Relaxed surfaces of K3TlTe2O6 (P3)

Miller indices refer to the conventional cell with roughly a = 6.3 Å, c = 7.0 Å. A slab's termination, or an adsorbate's site, needn't be the most stable one. Unless it was free, the lattice is the bulk crystal's, which may come from another functional.

A (11-20) slab (12 K, 24 O, 8 Te and 4 Tl atoms), relaxed in r2SCAN+rVV10 with the first 20 atoms held:
48
Lattice="7.0456 0 0 0 10.8126 0 0 0 28.1402" pbc="T T F"
O 5.237 8.774 11.936
K 0.014 0 12.486
K 3.552 0 12.486
Te 0.973 3.604 12.486
K 4.346 3.604 12.486
Tl 2.62 7.208 12.486
Te 6.077 7.208 12.486
O 1.848 2.018 12.909
O 1.848 4.763 13.649
O 1.848 9.438 14.023
O 5.237 6.903 14.118
O 5.237 0.542 14.528
O 5.237 3.367 15.057
Tl 2.62 1.802 15.608
Te 6.077 1.802 15.608
K 0.014 5.406 15.608
K 3.552 5.406 15.608
Te 0.973 9.01 15.608
K 4.346 9.01 15.608
O 1.848 7.424 16.03
Tl 2.564 1.338 7.98
O 2.081 9.811 8.032
O 4.689 0.576 8.645
O 5.33 3.394 8.953
O 1.881 7.216 9.217
Te 1.038 8.88 9.257
Te 5.958 1.714 9.415
K 3.535 5.166 9.436
K 0.047 5.263 9.397
K 4.281 8.978 9.465
O 1.768 9.539 10.827
O 1.815 4.05 10.889
O 5.439 1.601 11.189
O 5.26 5.999 11.309
O 1.817 10.188 16.798
O 1.764 3.916 17.073
O 5.287 1.536 17.291
O 5.306 6.243 17.329
O 5.31 8.932 18.373
K 3.549 0.037 18.603
K 4.49 3.942 18.576
K 0.07 0.079 18.669
Te 6.006 7.233 18.729
Te 1.131 3.652 18.802
O 1.892 1.998 19.157
O 2.281 4.801 19.711
Tl 2.625 7.153 19.76
O 4.887 6.564 20.057

A (10-10) slab (9 K, 18 O, 6 Te and 3 Tl atoms), relaxed in r2SCAN+rVV10 with the first 18 atoms held:
36
Lattice="6.2427 0 0 0 7.0456 0 0 0 33.1288" pbc="T T F"
Tl 0 2.62 12.971
Te 0 6.077 12.971
O 3.544 1.848 13.186
O 5.692 5.237 14.536
Te 3.121 0.973 14.773
K 3.121 4.346 14.773
O 1.536 1.848 15.201
O 4.284 1.848 15.932
K 0 0.014 16.575
K 0 3.552 16.575
O 2.041 5.237 17.117
O 4.752 5.237 18.071
Tl 3.121 2.62 18.377
Te 3.121 6.077 18.377
O 0.422 1.848 18.593
O 2.57 5.237 19.942
Te 0 0.973 20.179
K 0 4.346 20.179
Te 0.334 1.384 9.153
O 1.72 2.584 9.405
K 0.181 4.666 9.824
O 5.264 2.196 10.202
O 0.887 0.007 10.266
K 3.372 0.343 10.984
K 3.239 3.576 11.233
O 4.921 5.399 11.849
O 1.439 4.97 12.528
O 4.608 1.772 20.567
O 1.119 1.941 21.349
K 3.3 3.603 21.906
K 2.913 6.965 21.977
O 5.271 5.965 22.236
O 1.42 4.776 23.255
Tl 0.753 2.121 23.803
O 5.183 3.607 23.804
Te 5.973 5.308 23.821
